Relaxed structures from a DFT study of an adlayer of atomic I on Ni/Si-terminated NiSi(111)

They can include metastable forms and reference structures, such as a clean host or a free molecule. Learned potentials proposed many of the starting structures, and made any amorphous part.

A slab (INi42Si48), relaxed in rev-vdW-DF2 with the first 51 atoms held:
91
Lattice="12.2077 0 0 -3.6401 9.4845 0 0 0 25" pbc="T T F"
Si 10.925 0.632 6
Si 5.643 3.794 6
Si 0.36 6.955 6
Ni 10.224 2.833 6.214
Ni 4.942 5.995 6.214
Ni -0.341 9.156 6.214
Si 5.426 0.475 6.349
Si 0.144 3.637 6.349
Si 7.069 6.798 6.349
Si 1.746 1.488 6.425
Si 8.671 4.65 6.425
Si 3.389 7.811 6.425
Ni 3.874 2.291 6.56
Ni -1.409 5.453 6.56
Ni 5.516 8.614 6.56
Si 8.455 1.331 6.774
Si 3.172 4.492 6.774
Si -2.11 7.654 6.774
Ni 6.365 2.25 7.511
Ni 1.083 5.412 7.511
Ni 8.008 8.573 7.511
Ni -0.119 1.743 7.78
Ni 6.806 4.905 7.78
Ni 1.523 8.066 7.78
Si 9.998 2.662 8.517
Si 4.716 5.824 8.517
Si -0.567 8.985 8.517
Ni 2.372 1.702 8.731
Ni 9.297 4.863 8.731
Ni 4.015 8.025 8.731
Si 6.102 0.357 8.942
Si 4.499 2.505 8.866
Si 0.82 3.518 8.942
Si -0.783 5.667 8.866
Si 7.745 6.68 8.942
Si 6.142 8.828 8.866
Ni 8.229 1.16 9.077
Ni 2.947 4.321 9.077
Ni -2.336 7.483 9.077
Si 0.603 0.2 9.291
Si 7.528 3.361 9.291
Si 2.246 6.522 9.291
Ni 10.721 1.119 10.028
Ni 5.438 4.28 10.028
Ni 0.156 7.441 10.028
Ni 4.236 0.612 10.296
Ni -1.046 3.773 10.296
Ni 5.879 6.934 10.296
Si 2.147 1.531 11.033
Si 9.072 4.692 11.033
Si 3.789 7.854 11.033
Ni 1.442 3.716 11.226
Ni 8.365 6.881 11.227
Ni 6.707 0.564 11.261
Si 8.857 1.339 11.417
Si 3.578 4.514 11.409
Si -1.704 7.67 11.42
Si 5.169 2.383 11.46
Si -0.112 5.526 11.487
Si 6.813 8.69 11.497
Ni 0.386 0.005 11.579
Ni 7.307 3.168 11.576
Ni 2.023 6.324 11.569
Si -0.317 2.223 11.795
Si 6.609 5.389 11.793
Si 1.325 8.537 11.773
Ni 9.767 3.135 12.54
Ni 4.485 6.303 12.545
Ni -0.806 9.459 12.591
Ni 3.285 2.632 12.828
Ni -2 5.765 12.851
Ni 4.921 8.938 12.864
Si 1.275 3.437 13.634
Si 8.201 6.619 13.634
Si 6.531 0.28 13.658
Ni 5.727 2.526 13.682
Ni 0.444 5.677 13.714
Ni 7.363 8.852 13.724
Si 7.86 3.203 13.934
Si 2.577 6.358 13.93
Si 0.927 0.06 13.958
Si 9.495 1.241 14.033
Ni -0.508 1.867 13.987
Si 4.224 4.396 14.024
Ni 6.431 5.026 13.984
Si -1.081 7.541 14.011
Ni 1.137 8.178 13.951
Si 4.16 0.964 14.226
Si -1.082 4.069 14.234
Si 5.843 7.231 14.24
I 3.596 0.891 16.662

A slab (I2Ni42Si48), relaxed in rev-vdW-DF2 with the first 51 atoms held:
92
Lattice="12.2077 0 0 -3.6401 9.4845 0 0 0 25" pbc="T T F"
Si 10.925 0.632 6
Si 5.643 3.794 6
Si 0.36 6.955 6
Ni 10.224 2.833 6.214
Ni 4.942 5.995 6.214
Ni -0.341 9.156 6.214
Si 5.426 0.475 6.349
Si 0.144 3.637 6.349
Si 7.069 6.798 6.349
Si 1.746 1.488 6.425
Si 8.671 4.65 6.425
Si 3.389 7.811 6.425
Ni 3.874 2.291 6.56
Ni -1.409 5.453 6.56
Ni 5.516 8.614 6.56
Si 8.455 1.331 6.774
Si 3.172 4.492 6.774
Si -2.11 7.654 6.774
Ni 6.365 2.25 7.511
Ni 1.083 5.412 7.511
Ni 8.008 8.573 7.511
Ni -0.119 1.743 7.78
Ni 6.806 4.905 7.78
Ni 1.523 8.066 7.78
Si 9.998 2.662 8.517
Si 4.716 5.824 8.517
Si -0.567 8.985 8.517
Ni 2.372 1.702 8.731
Ni 9.297 4.863 8.731
Ni 4.015 8.025 8.731
Si 6.102 0.357 8.942
Si 4.499 2.505 8.866
Si 0.82 3.518 8.942
Si -0.783 5.667 8.866
Si 7.745 6.68 8.942
Si 6.142 8.828 8.866
Ni 8.229 1.16 9.077
Ni 2.947 4.321 9.077
Ni -2.336 7.483 9.077
Si 0.603 0.2 9.291
Si 7.528 3.361 9.291
Si 2.246 6.522 9.291
Ni 10.721 1.119 10.028
Ni 5.438 4.28 10.028
Ni 0.156 7.441 10.028
Ni 4.236 0.612 10.296
Ni -1.046 3.773 10.296
Ni 5.879 6.934 10.296
Si 2.147 1.531 11.033
Si 9.072 4.692 11.033
Si 3.789 7.854 11.033
Ni 1.441 3.719 11.228
Ni 6.708 0.564 11.26
Ni 8.348 6.89 11.263
Si 8.858 1.348 11.413
Si 3.579 4.517 11.415
Si -1.707 7.666 11.422
Si 5.169 2.382 11.455
Si -0.111 5.529 11.494
Si 6.812 8.708 11.467
Ni 0.387 0.006 11.583
Ni 7.308 3.163 11.571
Ni 2.028 6.324 11.574
Si -0.315 2.226 11.793
Si 6.61 5.378 11.773
Si 1.326 8.535 11.773
Ni 9.773 3.138 12.541
Ni 4.482 6.298 12.59
Ni -0.801 9.456 12.587
Ni 3.286 2.619 12.822
Ni 4.923 8.953 12.833
Ni -2.004 5.763 12.857
Si 1.281 3.436 13.636
Si 6.537 0.26 13.658
Ni 5.738 2.509 13.675
Ni 0.448 5.674 13.72
Si 8.181 6.603 13.66
Ni 7.374 8.846 13.688
Si 7.868 3.193 13.927
Si 0.936 0.057 13.957
Si 9.507 1.229 14.027
Ni -0.5 1.863 13.984
Si 4.216 4.368 14.005
Ni 6.429 5.012 13.95
Si 2.577 6.373 13.952
Si -1.079 7.536 14.013
Ni 1.133 8.176 13.95
Si 4.165 0.96 14.226
Si -1.079 4.065 14.24
Si 5.805 7.285 14.229
I 3.605 0.872 16.662
I 5.232 7.188 16.662

A slab (I2Ni42Si48), relaxed in rev-vdW-DF2 with the first 51 atoms held:
92
Lattice="12.2077 0 0 -3.6401 9.4845 0 0 0 25" pbc="T T F"
Si 10.925 0.632 6
Si 5.643 3.794 6
Si 0.36 6.955 6
Ni 10.224 2.833 6.214
Ni 4.942 5.995 6.214
Ni -0.341 9.156 6.214
Si 5.426 0.475 6.349
Si 0.144 3.637 6.349
Si 7.069 6.798 6.349
Si 1.746 1.488 6.425
Si 8.671 4.65 6.425
Si 3.389 7.811 6.425
Ni 3.874 2.291 6.56
Ni -1.409 5.453 6.56
Ni 5.516 8.614 6.56
Si 8.455 1.331 6.774
Si 3.172 4.492 6.774
Si -2.11 7.654 6.774
Ni 6.365 2.25 7.511
Ni 1.083 5.412 7.511
Ni 8.008 8.573 7.511
Ni -0.119 1.743 7.78
Ni 6.806 4.905 7.78
Ni 1.523 8.066 7.78
Si 9.998 2.662 8.517
Si 4.716 5.824 8.517
Si -0.567 8.985 8.517
Ni 2.372 1.702 8.731
Ni 9.297 4.863 8.731
Ni 4.015 8.025 8.731
Si 6.102 0.357 8.942
Si 4.499 2.505 8.866
Si 0.82 3.518 8.942
Si -0.783 5.667 8.866
Si 7.745 6.68 8.942
Si 6.142 8.828 8.866
Ni 8.229 1.16 9.077
Ni 2.947 4.321 9.077
Ni -2.336 7.483 9.077
Si 0.603 0.2 9.291
Si 7.528 3.361 9.291
Si 2.246 6.522 9.291
Ni 10.721 1.119 10.028
Ni 5.438 4.28 10.028
Ni 0.156 7.441 10.028
Ni 4.236 0.612 10.296
Ni -1.046 3.773 10.296
Ni 5.879 6.934 10.296
Si 2.147 1.531 11.033
Si 9.072 4.692 11.033
Si 3.789 7.854 11.033
Ni 1.442 3.719 11.227
Ni 6.708 0.564 11.261
Ni 8.348 6.891 11.264
Si 8.857 1.348 11.412
Si 3.579 4.518 11.415
Si -1.707 7.665 11.422
Si 5.169 2.383 11.455
Si -0.111 5.528 11.494
Si 6.812 8.709 11.466
Ni 0.387 0.007 11.583
Ni 7.308 3.164 11.572
Ni 2.028 6.326 11.575
Si -0.315 2.226 11.793
Si 6.61 5.378 11.772
Si 1.327 8.535 11.772
Ni 9.773 3.138 12.541
Ni 4.483 6.298 12.59
Ni -0.8 9.455 12.585
Ni 3.285 2.618 12.821
Ni 4.923 8.953 12.832
Ni -2.004 5.763 12.856
Si 1.282 3.438 13.635
Si 6.538 0.259 13.66
Ni 5.738 2.508 13.674
Ni 0.448 5.675 13.721
Si 8.181 6.603 13.661
Ni 7.375 8.847 13.687
Si 7.868 3.192 13.927
Ni 1.134 8.175 13.95
Si 0.937 0.057 13.959
Si 9.508 1.228 14.026
Ni -0.498 1.863 13.983
Si 4.216 4.367 14.003
Ni 6.429 5.011 13.95
Si 2.578 6.372 13.954
Si -1.078 7.536 14.011
Si 4.164 0.96 14.226
Si -1.079 4.065 14.242
Si 5.805 7.286 14.229
I 3.608 0.874 16.66
I 5.233 7.197 16.661

A slab (I3Ni42Si48), relaxed in rev-vdW-DF2 with the first 51 atoms held:
93
Lattice="12.2077 0 0 -3.6401 9.4845 0 0 0 25" pbc="T T F"
Si 10.925 0.632 6
Si 5.643 3.794 6
Si 0.36 6.955 6
Ni 10.224 2.833 6.214
Ni 4.942 5.995 6.214
Ni -0.341 9.156 6.214
Si 5.426 0.475 6.349
Si 0.144 3.637 6.349
Si 7.069 6.798 6.349
Si 1.746 1.488 6.425
Si 8.671 4.65 6.425
Si 3.389 7.811 6.425
Ni 3.874 2.291 6.56
Ni -1.409 5.453 6.56
Ni 5.516 8.614 6.56
Si 8.455 1.331 6.774
Si 3.172 4.492 6.774
Si -2.11 7.654 6.774
Ni 6.365 2.25 7.511
Ni 1.083 5.412 7.511
Ni 8.008 8.573 7.511
Ni -0.119 1.743 7.78
Ni 6.806 4.905 7.78
Ni 1.523 8.066 7.78
Si 9.998 2.662 8.517
Si 4.716 5.824 8.517
Si -0.567 8.985 8.517
Ni 2.372 1.702 8.731
Ni 9.297 4.863 8.731
Ni 4.015 8.025 8.731
Si 6.102 0.357 8.942
Si 4.499 2.505 8.866
Si 0.82 3.518 8.942
Si -0.783 5.667 8.866
Si 7.745 6.68 8.942
Si 6.142 8.828 8.866
Ni 8.229 1.16 9.077
Ni 2.947 4.321 9.077
Ni -2.336 7.483 9.077
Si 0.603 0.2 9.291
Si 7.528 3.361 9.291
Si 2.246 6.522 9.291
Ni 10.721 1.119 10.028
Ni 5.438 4.28 10.028
Ni 0.156 7.441 10.028
Ni 4.236 0.612 10.296
Ni -1.046 3.773 10.296
Ni 5.879 6.934 10.296
Si 2.147 1.531 11.033
Si 9.072 4.692 11.033
Si 3.789 7.854 11.033
Ni 6.706 0.566 11.264
Ni 1.424 3.728 11.264
Ni 8.349 6.89 11.263
Si 8.858 1.351 11.419
Si 3.576 4.513 11.418
Si -1.707 7.675 11.418
Si 5.169 2.385 11.461
Si -0.114 5.547 11.461
Si 6.812 8.708 11.462
Ni 0.387 0.002 11.576
Ni 7.312 3.164 11.576
Ni 2.03 6.325 11.576
Si -0.315 2.214 11.774
Si 6.611 5.376 11.773
Si 1.327 8.537 11.773
Ni 9.771 3.134 12.585
Ni 4.488 6.295 12.585
Ni -0.795 9.457 12.585
Ni 3.281 2.617 12.827
Ni -2.002 5.779 12.826
Ni 4.923 8.94 12.827
Si 6.546 0.259 13.664
Ni 5.743 2.506 13.679
Si 1.263 3.422 13.663
Ni 0.46 5.669 13.679
Si 8.187 6.583 13.663
Ni 7.384 8.83 13.68
Ni 6.425 5.011 13.949
Si 2.587 6.371 13.95
Si 0.943 0.048 13.95
Si 9.498 1.202 14.008
Ni -0.503 1.852 13.952
Si 7.869 3.208 13.95
Si 4.218 4.362 14.007
Si -1.067 7.524 14.007
Ni 1.141 8.174 13.951
Si 4.167 0.959 14.227
Si -1.115 4.122 14.227
Si 5.809 7.281 14.228
I 3.607 0.846 16.659
I 10.535 4.006 16.658
I 5.24 7.172 16.659

A slab (I3Ni42Si48), relaxed in rev-vdW-DF2 with the first 51 atoms held:
93
Lattice="12.2077 0 0 -3.6401 9.4845 0 0 0 25" pbc="T T F"
Si 10.925 0.632 6
Si 5.643 3.794 6
Si 0.36 6.955 6
Ni 10.224 2.833 6.214
Ni 4.942 5.995 6.214
Ni -0.341 9.156 6.214
Si 5.426 0.475 6.349
Si 0.144 3.637 6.349
Si 7.069 6.798 6.349
Si 1.746 1.488 6.425
Si 8.671 4.65 6.425
Si 3.389 7.811 6.425
Ni 3.874 2.291 6.56
Ni -1.409 5.453 6.56
Ni 5.516 8.614 6.56
Si 8.455 1.331 6.774
Si 3.172 4.492 6.774
Si -2.11 7.654 6.774
Ni 6.365 2.25 7.511
Ni 1.083 5.412 7.511
Ni 8.008 8.573 7.511
Ni -0.119 1.743 7.78
Ni 6.806 4.905 7.78
Ni 1.523 8.066 7.78
Si 9.998 2.662 8.517
Si 4.716 5.824 8.517
Si -0.567 8.985 8.517
Ni 2.372 1.702 8.731
Ni 9.297 4.863 8.731
Ni 4.015 8.025 8.731
Si 6.102 0.357 8.942
Si 4.499 2.505 8.866
Si 0.82 3.518 8.942
Si -0.783 5.667 8.866
Si 7.745 6.68 8.942
Si 6.142 8.828 8.866
Ni 8.229 1.16 9.077
Ni 2.947 4.321 9.077
Ni -2.336 7.483 9.077
Si 0.603 0.2 9.291
Si 7.528 3.361 9.291
Si 2.246 6.522 9.291
Ni 10.721 1.119 10.028
Ni 5.438 4.28 10.028
Ni 0.156 7.441 10.028
Ni 4.236 0.612 10.296
Ni -1.046 3.773 10.296
Ni 5.879 6.934 10.296
Si 2.147 1.531 11.033
Si 9.072 4.692 11.033
Si 3.789 7.854 11.033
Ni 6.707 0.567 11.264
Ni 1.424 3.728 11.263
Ni 8.349 6.89 11.264
Si 8.859 1.351 11.418
Si 3.576 4.513 11.418
Si -1.706 7.675 11.418
Si 5.17 2.385 11.462
Si -0.113 5.547 11.462
Si 6.812 8.708 11.462
Ni 0.388 0.002 11.577
Ni 7.313 3.163 11.577
Ni 2.03 6.325 11.577
Si -0.314 2.214 11.773
Si 6.611 5.375 11.773
Si 1.328 8.537 11.773
Ni 9.771 3.134 12.585
Ni 4.488 6.295 12.585
Ni -0.795 9.457 12.586
Ni 3.281 2.617 12.827
Ni -2.002 5.778 12.827
Ni 4.923 8.939 12.827
Si 6.546 0.261 13.663
Ni 5.743 2.507 13.681
Si 1.262 3.422 13.662
Ni 0.46 5.669 13.681
Si 8.188 6.583 13.662
Ni 7.385 8.83 13.681
Si 7.869 3.209 13.95
Si 0.943 0.048 13.95
Si 9.5 1.201 14.006
Ni -0.502 1.851 13.951
Si 4.218 4.362 14.007
Ni 6.425 5.012 13.951
Si 2.586 6.371 13.95
Si -1.065 7.524 14.007
Ni 1.141 8.174 13.952
Si 4.168 0.959 14.229
Si -1.116 4.121 14.229
Si 5.809 7.281 14.229
I 3.596 0.857 16.659
I 10.52 4.013 16.66
I 5.236 7.173 16.659

A slab (I4Ni42Si48), relaxed in rev-vdW-DF2 with the first 51 atoms held:
94
Lattice="12.2077 0 0 -3.6401 9.4845 0 0 0 25" pbc="T T F"
Si 10.925 0.632 6
Si 5.643 3.794 6
Si 0.36 6.955 6
Ni 10.224 2.833 6.214
Ni 4.942 5.995 6.214
Ni -0.341 9.156 6.214
Si 5.426 0.475 6.349
Si 0.144 3.637 6.349
Si 7.069 6.798 6.349
Si 1.746 1.488 6.425
Si 8.671 4.65 6.425
Si 3.389 7.811 6.425
Ni 3.874 2.291 6.56
Ni -1.409 5.453 6.56
Ni 5.516 8.614 6.56
Si 8.455 1.331 6.774
Si 3.172 4.492 6.774
Si -2.11 7.654 6.774
Ni 6.365 2.25 7.511
Ni 1.083 5.412 7.511
Ni 8.008 8.573 7.511
Ni -0.119 1.743 7.78
Ni 6.806 4.905 7.78
Ni 1.523 8.066 7.78
Si 9.998 2.662 8.517
Si 4.716 5.824 8.517
Si -0.567 8.985 8.517
Ni 2.372 1.702 8.731
Ni 9.297 4.863 8.731
Ni 4.015 8.025 8.731
Si 6.102 0.357 8.942
Si 4.499 2.505 8.866
Si 0.82 3.518 8.942
Si -0.783 5.667 8.866
Si 7.745 6.68 8.942
Si 6.142 8.828 8.866
Ni 8.229 1.16 9.077
Ni 2.947 4.321 9.077
Ni -2.336 7.483 9.077
Si 0.603 0.2 9.291
Si 7.528 3.361 9.291
Si 2.246 6.522 9.291
Ni 10.721 1.119 10.028
Ni 5.438 4.28 10.028
Ni 0.156 7.441 10.028
Ni 4.236 0.612 10.296
Ni -1.046 3.773 10.296
Ni 5.879 6.934 10.296
Si 2.147 1.531 11.033
Si 9.072 4.692 11.033
Si 3.789 7.854 11.033
Ni 6.714 0.56 11.233
Ni 1.434 3.734 11.223
Ni 8.353 6.907 11.274
Si 8.856 1.372 11.407
Si 3.583 4.507 11.425
Si -0.116 5.547 11.446
Si -1.707 7.698 11.407
Si 6.817 8.717 11.416
Si 5.163 2.383 11.476
Ni 0.39 0.044 11.627
Ni 7.304 3.17 11.578
Ni 2.03 6.308 11.562
Si -0.314 2.239 11.793
Si 6.61 5.38 11.77
Si 1.315 8.531 11.817
Ni 9.76 3.148 12.611
Ni 4.489 6.304 12.569
Ni -0.812 9.47 12.624
Ni -2.002 5.775 12.793
Ni 4.94 8.94 12.801
Ni 3.253 2.64 12.859
Si 6.575 0.304 13.601
Si 1.255 3.531 13.601
Ni 7.365 8.788 13.626
Ni 5.744 2.543 13.699
Ni 0.445 5.7 13.673
Si 8.175 6.545 13.658
Ni 6.397 5.022 13.949
Si 2.584 6.387 13.937
Si 9.487 1.199 13.982
Ni -0.519 1.877 13.987
Si 7.867 3.262 13.955
Si 4.193 4.405 14.037
Si -1.046 7.494 13.995
Ni 1.161 8.218 14.042
Si -2.712 9.294 14.029
Si 4.198 0.996 14.18
Si 5.789 7.275 14.232
Si -1.157 4.162 14.27
I 0.625 1.252 16.254
I 0.7 9.463 16.539
I 10.325 4.469 16.659
I 5.177 7.334 16.658

A slab (I4Ni42Si48), relaxed in rev-vdW-DF2 with the first 51 atoms held:
94
Lattice="12.2077 0 0 -3.6401 9.4845 0 0 0 25" pbc="T T F"
Si 10.925 0.632 6
Si 5.643 3.794 6
Si 0.36 6.955 6
Ni 10.224 2.833 6.214
Ni 4.942 5.995 6.214
Ni -0.341 9.156 6.214
Si 5.426 0.475 6.349
Si 0.144 3.637 6.349
Si 7.069 6.798 6.349
Si 1.746 1.488 6.425
Si 8.671 4.65 6.425
Si 3.389 7.811 6.425
Ni 3.874 2.291 6.56
Ni -1.409 5.453 6.56
Ni 5.516 8.614 6.56
Si 8.455 1.331 6.774
Si 3.172 4.492 6.774
Si -2.11 7.654 6.774
Ni 6.365 2.25 7.511
Ni 1.083 5.412 7.511
Ni 8.008 8.573 7.511
Ni -0.119 1.743 7.78
Ni 6.806 4.905 7.78
Ni 1.523 8.066 7.78
Si 9.998 2.662 8.517
Si 4.716 5.824 8.517
Si -0.567 8.985 8.517
Ni 2.372 1.702 8.731
Ni 9.297 4.863 8.731
Ni 4.015 8.025 8.731
Si 6.102 0.357 8.942
Si 4.499 2.505 8.866
Si 0.82 3.518 8.942
Si -0.783 5.667 8.866
Si 7.745 6.68 8.942
Si 6.142 8.828 8.866
Ni 8.229 1.16 9.077
Ni 2.947 4.321 9.077
Ni -2.336 7.483 9.077
Si 0.603 0.2 9.291
Si 7.528 3.361 9.291
Si 2.246 6.522 9.291
Ni 10.721 1.119 10.028
Ni 5.438 4.28 10.028
Ni 0.156 7.441 10.028
Ni 4.236 0.612 10.296
Ni -1.046 3.773 10.296
Ni 5.879 6.934 10.296
Si 2.147 1.531 11.033
Si 9.072 4.692 11.033
Si 3.789 7.854 11.033
Ni 6.714 0.56 11.233
Ni 1.434 3.734 11.224
Ni 8.352 6.907 11.275
Si 8.856 1.371 11.407
Si 3.583 4.507 11.425
Si -0.117 5.547 11.446
Si -1.707 7.698 11.408
Si 6.817 8.717 11.416
Si 5.163 2.384 11.476
Ni 0.389 0.044 11.629
Ni 7.304 3.17 11.579
Ni 2.03 6.308 11.562
Si -0.314 2.239 11.792
Si 6.611 5.38 11.77
Si 1.315 8.531 11.817
Ni 9.761 3.146 12.609
Ni 4.488 6.303 12.569
Ni -0.812 9.47 12.624
Ni -2.002 5.774 12.793
Ni 4.94 8.939 12.801
Ni 3.253 2.639 12.859
Si 6.576 0.303 13.602
Si 1.254 3.53 13.602
Ni 7.365 8.787 13.626
Ni 5.745 2.542 13.698
Ni 0.445 5.698 13.673
Si 8.176 6.545 13.659
Ni 6.398 5.021 13.948
Si 2.583 6.386 13.937
Si 9.488 1.198 13.982
Ni -0.517 1.874 13.985
Si 7.869 3.259 13.958
Si 4.194 4.404 14.036
Si -1.046 7.493 13.994
Ni 1.16 8.217 14.041
Si -2.711 9.29 14.03
Si 4.2 0.996 14.179
Si 5.789 7.273 14.232
Si -1.158 4.16 14.269
I 0.625 1.249 16.255
I 0.702 9.47 16.538
I 10.32 4.462 16.657
I 5.178 7.336 16.657

A slab (I4Ni42Si48), relaxed in rev-vdW-DF2 with the first 51 atoms held:
94
Lattice="12.2077 0 0 -3.6401 9.4845 0 0 0 25" pbc="T T F"
Si 10.925 0.632 6
Si 5.643 3.794 6
Si 0.36 6.955 6
Ni 10.224 2.833 6.214
Ni 4.942 5.995 6.214
Ni -0.341 9.156 6.214
Si 5.426 0.475 6.349
Si 0.144 3.637 6.349
Si 7.069 6.798 6.349
Si 1.746 1.488 6.425
Si 8.671 4.65 6.425
Si 3.389 7.811 6.425
Ni 3.874 2.291 6.56
Ni -1.409 5.453 6.56
Ni 5.516 8.614 6.56
Si 8.455 1.331 6.774
Si 3.172 4.492 6.774
Si -2.11 7.654 6.774
Ni 6.365 2.25 7.511
Ni 1.083 5.412 7.511
Ni 8.008 8.573 7.511
Ni -0.119 1.743 7.78
Ni 6.806 4.905 7.78
Ni 1.523 8.066 7.78
Si 9.998 2.662 8.517
Si 4.716 5.824 8.517
Si -0.567 8.985 8.517
Ni 2.372 1.702 8.731
Ni 9.297 4.863 8.731
Ni 4.015 8.025 8.731
Si 6.102 0.357 8.942
Si 4.499 2.505 8.866
Si 0.82 3.518 8.942
Si -0.783 5.667 8.866
Si 7.745 6.68 8.942
Si 6.142 8.828 8.866
Ni 8.229 1.16 9.077
Ni 2.947 4.321 9.077
Ni -2.336 7.483 9.077
Si 0.603 0.2 9.291
Si 7.528 3.361 9.291
Si 2.246 6.522 9.291
Ni 10.721 1.119 10.028
Ni 5.438 4.28 10.028
Ni 0.156 7.441 10.028
Ni 4.236 0.612 10.296
Ni -1.046 3.773 10.296
Ni 5.879 6.934 10.296
Si 2.147 1.531 11.033
Si 9.072 4.692 11.033
Si 3.789 7.854 11.033
Ni 1.431 3.731 11.246
Ni 8.351 6.894 11.244
Ni 6.7 0.559 11.261
Si 8.855 1.357 11.414
Si 5.161 2.393 11.443
Si 3.586 4.533 11.425
Si -1.708 7.684 11.398
Si -0.11 5.546 11.457
Ni 2.039 6.306 11.542
Si 6.813 8.713 11.457
Ni 0.39 0.01 11.571
Ni 7.313 3.17 11.579
Si -0.31 2.22 11.773
Si 6.61 5.384 11.775
Si 1.303 8.523 11.829
Ni 9.779 3.145 12.584
Ni -0.814 9.474 12.586
Ni 4.434 6.271 12.738
Ni 3.274 2.679 12.836
Ni -2.006 5.783 12.815
Ni 4.922 8.94 12.816
Si 6.555 0.279 13.642
Ni 5.783 2.525 13.65
Si 8.18 6.607 13.638
Si 1.253 3.461 13.652
Ni 0.456 5.713 13.669
Ni 7.384 8.857 13.664
Si 0.928 0.096 13.949
Si 2.51 6.633 13.864
Si 9.493 1.216 13.997
Ni -0.51 1.885 13.952
Si 7.892 3.243 13.959
Ni 6.444 5.029 13.954
Si -1.12 7.537 13.972
Si 4.282 4.285 14.145
Ni 1.041 8.306 14.075
Si 4.164 1.067 14.161
Si -1.112 4.148 14.235
Si 5.827 7.311 14.274
I 3.958 0.182 16.527
I 3.306 4.367 16.512
I 10.539 4.038 16.668
I 5.493 7.673 16.716

A slab (I4Ni42Si48), relaxed in rev-vdW-DF2 with the first 51 atoms held:
94
Lattice="12.2077 0 0 -3.6401 9.4845 0 0 0 25" pbc="T T F"
Si 10.925 0.632 6
Si 5.643 3.794 6
Si 0.36 6.955 6
Ni 10.224 2.833 6.214
Ni 4.942 5.995 6.214
Ni -0.341 9.156 6.214
Si 5.426 0.475 6.349
Si 0.144 3.637 6.349
Si 7.069 6.798 6.349
Si 1.746 1.488 6.425
Si 8.671 4.65 6.425
Si 3.389 7.811 6.425
Ni 3.874 2.291 6.56
Ni -1.409 5.453 6.56
Ni 5.516 8.614 6.56
Si 8.455 1.331 6.774
Si 3.172 4.492 6.774
Si -2.11 7.654 6.774
Ni 6.365 2.25 7.511
Ni 1.083 5.412 7.511
Ni 8.008 8.573 7.511
Ni -0.119 1.743 7.78
Ni 6.806 4.905 7.78
Ni 1.523 8.066 7.78
Si 9.998 2.662 8.517
Si 4.716 5.824 8.517
Si -0.567 8.985 8.517
Ni 2.372 1.702 8.731
Ni 9.297 4.863 8.731
Ni 4.015 8.025 8.731
Si 6.102 0.357 8.942
Si 4.499 2.505 8.866
Si 0.82 3.518 8.942
Si -0.783 5.667 8.866
Si 7.745 6.68 8.942
Si 6.142 8.828 8.866
Ni 8.229 1.16 9.077
Ni 2.947 4.321 9.077
Ni -2.336 7.483 9.077
Si 0.603 0.2 9.291
Si 7.528 3.361 9.291
Si 2.246 6.522 9.291
Ni 10.721 1.119 10.028
Ni 5.438 4.28 10.028
Ni 0.156 7.441 10.028
Ni 4.236 0.612 10.296
Ni -1.046 3.773 10.296
Ni 5.879 6.934 10.296
Si 2.147 1.531 11.033
Si 9.072 4.692 11.033
Si 3.789 7.854 11.033
Ni 1.431 3.731 11.246
Ni 8.351 6.893 11.243
Ni 6.7 0.559 11.261
Si 8.855 1.357 11.415
Si 5.161 2.393 11.442
Si 3.586 4.533 11.425
Si -1.708 7.683 11.398
Si -0.11 5.546 11.457
Ni 2.04 6.306 11.542
Si 6.814 8.712 11.457
Ni 0.391 0.01 11.572
Ni 7.313 3.17 11.579
Si -0.31 2.22 11.773
Si 6.609 5.384 11.774
Si 1.303 8.523 11.828
Ni 9.779 3.145 12.585
Ni -0.814 9.474 12.586
Ni 4.434 6.271 12.739
Ni 3.274 2.678 12.836
Ni -2.005 5.781 12.815
Ni 4.922 8.939 12.816
Si 6.556 0.279 13.642
Ni 5.784 2.525 13.649
Si 8.181 6.605 13.638
Si 1.253 3.46 13.652
Ni 0.456 5.714 13.669
Ni 7.384 8.858 13.665
Si 0.928 0.095 13.949
Si 2.51 6.633 13.866
Si 9.494 1.216 13.996
Ni -0.509 1.884 13.952
Si 7.893 3.244 13.96
Ni 6.444 5.029 13.954
Si -1.119 7.536 13.972
Si 4.282 4.284 14.144
Ni 1.042 8.307 14.074
Si 4.165 1.067 14.161
Si -1.111 4.148 14.235
Si 5.829 7.31 14.273
I 3.961 0.181 16.526
I 3.303 4.365 16.512
I 10.54 4.048 16.668
I 5.477 7.678 16.712
